Relaxed surfaces of PbAs6Sn6Ca20Se18Hg (P-3m1)

Miller indices refer to the conventional cell with roughly a = 4.2 Å, c = 89.8 Å. A slab's termination, or an adsorbate's site, needn't be the most stable one. Unless it was free, the lattice is the bulk crystal's, which may come from another functional.

A (0001) slab (6 As, 20 Ca, 1 Hg, 1 Pb, 18 Se and 6 Sn atoms), relaxed in r2SCAN+rVV10 with the first 46 atoms held:
52
Lattice="4.1695 0 0 -2.0848 3.6109 0 0 0 102.7231" pbc="T T F"
Ca 0 2.407 13.191
Se 2.085 1.204 14.895
Ca 0 0 16.601
Se 0 2.407 18.311
Ca 2.085 1.204 20.017
Se 0 0 21.727
Ca 0 2.407 23.432
Se 2.085 1.204 25.142
Ca 0 0 26.847
Se 0 2.407 28.558
Ca 2.085 1.204 30.263
Se 0 0 31.973
Ca 0 2.407 33.678
Se 2.085 1.204 35.388
Ca 0 0 37.094
Se 0 2.407 38.804
Ca 2.085 1.204 40.509
Se 0 0 42.22
Ca 0 2.407 43.917
As 2.085 1.204 45.741
Sn 0 0 47.127
Sn 0 2.407 49.342
As 2.085 1.204 50.71
Pb 0 0 52.576
As 0 2.407 54.441
Sn 2.085 1.204 55.809
Sn 0 0 58.024
As 0 2.407 59.41
Ca 2.085 1.204 61.235
Se 0 0 62.932
Ca 0 2.407 64.643
Se 2.085 1.204 66.348
Ca 0 0 68.058
Se 0 2.407 69.763
Ca 2.085 1.204 71.473
Se 0 0 73.178
Ca 0 2.407 74.889
Se 2.085 1.204 76.594
Ca 0 0 78.304
Se 0 2.407 80.009
Ca 2.085 1.204 81.719
Se 0 0 83.425
Ca 0 2.407 85.135
Se 2.085 1.204 86.84
Ca 0 0 88.55
Se 0 2.407 90.256
Hg 0 0 7.356
Sn 2.085 1.204 9.936
As 0 0 11.372
Ca 2.085 1.204 91.959
As 0 0 93.776
Sn 0 2.407 95.208

A (0001) slab (12 As, 40 Ca, 2 Hg, 2 Pb, 36 Se and 12 Sn atoms), relaxed in r2SCAN+rVV10:
104
Lattice="4.1695 0 0 0 7.2218 0 0 0 105.1514" pbc="T T F"
Hg 0 7.203 7.396
Sn 2.085 1.214 9.923
Sn 0 4.793 9.928
As 0 7.207 11.338
As 2.085 3.614 11.376
Ca 0 2.402 13.175
Ca 2.085 6.013 13.177
Se 2.085 1.198 14.876
Se 0 4.811 14.881
Ca 2.085 3.607 16.587
Ca 0 7.216 16.587
Se 0 2.402 18.294
Se 2.085 6.014 18.295
Ca 2.085 1.199 20.003
Ca 0 4.81 20.003
Se 2.085 3.606 21.711
Se 0 7.217 21.711
Ca 0 2.403 23.419
Ca 2.085 6.014 23.419
Se 2.085 1.199 25.126
Se 0 4.81 25.126
Ca 2.085 3.606 26.835
Ca 0 7.217 26.835
Se 0 2.403 28.542
Se 2.085 6.014 28.542
Ca 2.085 1.199 30.251
Ca 0 4.81 30.251
Se 2.085 3.607 31.958
Se 0 7.218 31.958
Ca 0 2.403 33.666
Ca 2.085 6.014 33.666
Se 2.085 1.2 35.374
Se 0 4.81 35.374
Ca 2.085 3.607 37.082
Ca 0 7.218 37.082
Se 0 2.403 38.79
Se 2.085 6.014 38.79
Ca 2.085 1.2 40.498
Ca 0 4.811 40.498
Se 2.085 3.607 42.206
Se 0 7.218 42.206
Ca 0 2.404 43.907
Ca 2.085 6.015 43.907
As 2.085 1.201 45.729
As 0 4.812 45.729
Sn 2.085 3.609 47.117
Sn 0 7.22 47.117
Sn 0 2.404 49.335
Sn 2.085 6.015 49.335
As 2.085 1.2 50.705
As 0 4.811 50.705
Pb 0 0 52.576
Pb 2.085 3.611 52.576
As 0 2.411 54.446
As 2.085 6.021 54.446
Sn 2.085 1.207 55.816
Sn 0 4.818 55.816
Sn 0 0.002 58.034
Sn 2.085 3.613 58.034
As 0 2.41 59.422
As 2.085 6.021 59.422
Ca 2.085 1.207 61.244
Ca 0 4.818 61.244
Se 0 0.003 62.945
Se 2.085 3.614 62.945
Ca 0 2.411 64.653
Ca 2.085 6.022 64.653
Se 2.085 1.207 66.361
Se 0 4.818 66.361
Ca 0 0.004 68.069
Ca 2.085 3.615 68.069
Se 0 2.411 69.777
Se 2.085 6.022 69.777
Ca 2.085 1.208 71.485
Ca 0 4.819 71.485
Se 0 0.004 73.193
Se 2.085 3.615 73.193
Ca 0 2.412 74.901
Ca 2.085 6.023 74.901
Se 2.085 1.208 76.609
Se 0 4.819 76.609
Ca 0 0.005 78.317
Ca 2.085 3.615 78.317
Se 0 2.412 80.025
Se 2.085 6.023 80.025
Ca 2.085 1.208 81.732
Ca 0 4.819 81.732
Se 0 0.005 83.441
Se 2.085 3.616 83.441
Ca 0 2.412 85.148
Ca 2.085 6.023 85.148
Se 2.085 1.209 86.857
Se 0 4.819 86.856
Ca 0 0.004 88.564
Ca 2.085 3.616 88.564
Se 0 2.413 90.275
Se 2.085 6.022 90.271
Ca 2.085 1.209 91.976
Ca 0 4.82 91.975
As 2.085 3.626 93.813
As 0 7.219 93.775
Sn 0 2.396 95.228
Sn 2.085 6.039 95.223
Hg 2.085 3.629 97.756

A (01-19) slab (24 As, 80 Ca, 4 Hg, 4 Pb, 72 Se and 24 Sn atoms), relaxed in r2SCAN+rVV10 with the first 76 atoms held:
208
Lattice="4.1695 0 0 -2.0848 95.8112 0 0 0 28.5892" pbc="T T F"
As 0 95.3 11.932
Sn 2.085 84.604 11.95
Se 0 73.466 12.128
Ca 2.085 34.192 12.214
Se 2.085 62.602 12.206
Ca 0 23.333 12.291
Se 0 51.739 12.285
Ca 0 1.613 12.445
Ca 2.085 12.47 12.369
As 0 86.299 12.618
As 0 36.31 12.73
Ca 2.085 75.478 12.682
Se 2.085 25.346 12.845
Ca 2.085 53.751 12.839
Ca 0 64.615 12.76
Se 0 14.482 12.923
Sn 0 43.045 12.86
Se 2.085 3.618 13.002
Pb 2.085 88.463 13.118
Se 0 77.496 13.234
Se 2.085 66.632 13.312
Ca 0 27.363 13.397
Sn 2.085 38.069 13.375
Se 0 55.768 13.391
Ca 2.085 16.499 13.475
As 2.085 44.804 13.506
Ca 0 5.636 13.554
As 0 90.626 13.617
Ca 2.085 79.5 13.79
Ca 2.085 57.78 13.945
Ca 0 68.644 13.866
Se 0 18.512 14.029
Se 2.085 29.375 13.951
Ca 0 46.922 14.022
Se 2.085 7.648 14.108
As 0 81.625 14.304
Sn 2.085 92.321 14.285
Se 2.085 70.661 14.418
Ca 0 31.392 14.503
Se 0 59.798 14.497
Ca 2.085 20.529 14.582
Se 2.085 48.933 14.576
Ca 0 9.665 14.66
Sn 0 94.813 14.667
Hg 2.085 41.169 14.816
Ca 0 72.673 14.972
Sn 2.085 83.337 14.966
Se 0 22.541 15.135
Se 2.085 33.405 15.057
Ca 0 50.946 15.129
Ca 2.085 61.81 15.051
Se 2.085 11.677 15.214
As 0 0.714 15.329
Sn 0 85.829 15.347
Se 2.085 74.69 15.525
Ca 0 35.417 15.611
Se 0 63.827 15.603
Ca 2.085 24.558 15.688
Se 2.085 52.963 15.682
Ca 2.085 2.838 15.842
Ca 0 13.695 15.766
As 2.085 87.524 16.015
As 2.085 37.535 16.127
Ca 0 76.703 16.079
Se 0 26.571 16.242
Ca 0 54.976 16.236
Ca 2.085 65.839 16.157
Se 2.085 15.707 16.32
Sn 2.085 44.27 16.257
Se 0 4.843 16.399
Pb 0 89.687 16.515
Se 2.085 78.72 16.63
Se 0 67.856 16.709
Ca 2.085 28.588 16.794
Sn 0 39.293 16.772
Se 2.085 56.993 16.788
As 0 79.325 7.458
Se 2.085 68.404 7.596
Se 0 57.563 7.679
Se 2.085 46.634 7.815
Ca 2.085 18.368 7.905
Ca 0 29.326 7.861
Ca 0 7.474 7.993
Se 0 20.2 8.208
Se 2.085 31.109 8.164
Ca 0 70.226 8.189
Sn 2.085 80.69 8.228
Sn 0 92.316 8.169
Se 2.085 9.313 8.296
Ca 0 48.513 8.313
Ca 2.085 59.419 8.277
As 2.085 94.071 8.554
Se 2.085 72.33 8.687
Se 2.085 50.585 8.847
Se 0 61.475 8.768
Ca 0 33.146 8.929
Sn 0 83.302 8.851
Ca 0 11.303 9.044
Ca 2.085 22.183 8.961
Ca 2.085 0.316 9.146
Se 0 24.152 9.329
As 2.085 35.101 9.342
Hg 2.085 39.087 9.294
Ca 0 74.206 9.306
As 2.085 85.051 9.261
Se 2.085 13.27 9.417
Ca 0 52.565 9.443
Ca 2.085 63.429 9.378
Se 0 2.354 9.527
Pb 0 87.255 9.805
Se 2.085 76.218 9.857
Sn 0 36.75 9.995
Se 0 65.35 9.984
Ca 2.085 26.019 10.097
As 0 43.479 10.091
Se 2.085 54.478 10.062
Ca 2.085 4.227 10.21
Ca 0 15.146 10.165
Ca 2.085 67.378 10.231
Ca 0 78.128 10.232
Ca 0 56.534 10.314
As 2.085 89.346 10.264
Se 0 28.116 10.377
Sn 2.085 41.768 10.43
Ca 2.085 45.836 10.42
Se 2.085 17.248 10.463
Se 0 6.357 10.555
Sn 0 90.991 10.901
As 2.085 80.387 10.977
Se 0 69.437 11.087
Ca 2.085 30.192 11.168
Se 2.085 58.571 11.168
Ca 2.085 8.426 11.316
Ca 0 19.304 11.252
Se 0 47.708 11.266
Sn 2.085 93.606 11.256
Ca 2.085 71.42 11.449
Ca 0 60.592 11.522
Se 2.085 21.304 11.649
Se 0 32.149 11.611
Ca 2.085 49.771 11.608
Sn 0 82.019 11.598
Se 0 10.424 11.735
Hg 0 40.038 12.173
As 0 46.009 16.905
Ca 0 17.722 17.004
As 2.085 91.85 16.993
Ca 2.085 6.904 17.071
Se 0 30.615 17.25
Ca 2.085 69.871 17.185
Ca 0 80.738 17.175
Ca 0 59.004 17.255
Se 0 8.868 17.437
Se 2.085 19.738 17.357
Ca 2.085 48.075 17.359
As 2.085 82.876 17.612
Sn 0 93.553 17.724
Se 0 71.95 17.966
Sn 0 0.408 18.074
Ca 2.085 32.592 18.101
Hg 0 42.182 18.064
Se 2.085 61.05 18.051
Ca 0 21.783 18.217
Se 0 50.202 18.171
Ca 2.085 10.933 18.313
Ca 2.085 74.075 18.311
Se 0 34.734 18.405
Ca 2.085 52.28 18.402
Ca 0 63.156 18.356
Se 0 12.957 18.542
Se 2.085 23.829 18.463
Sn 2.085 86.888 18.648
As 2.085 1.972 18.71
Sn 0 84.341 18.831
Ca 2.085 36.555 18.955
Se 0 75.972 19.016
Ca 2.085 14.883 19.147
Ca 0 25.762 19.058
Se 2.085 65.037 19.098
Ca 0 4.129 19.211
Se 0 54.15 19.198
As 0 88.662 19.294
Ca 0 67.008 19.429
Ca 2.085 77.994 19.4
As 0 38.787 19.467
Sn 0 45.25 19.546
Ca 2.085 56.14 19.503
Se 2.085 27.733 19.599
Pb 2.085 90.682 19.75
Se 2.085 5.956 19.837
Se 0 16.831 19.757
Sn 2.085 40.495 20.018
Ca 0 29.772 20.13
Se 0 79.98 20.117
Ca 2.085 18.891 20.247
Se 2.085 68.986 20.185
Ca 0 8.1 20.342
As 2.085 46.963 20.253
Se 0 58.099 20.272
Ca 2.085 81.958 20.272
As 0 93.008 20.354
Ca 0 48.724 20.542
Ca 0 70.827 20.522
Ca 2.085 59.944 20.612
Se 2.085 31.645 20.73
Sn 2.085 94.738 20.715
Se 0 20.741 20.85
Se 2.085 9.886 20.931
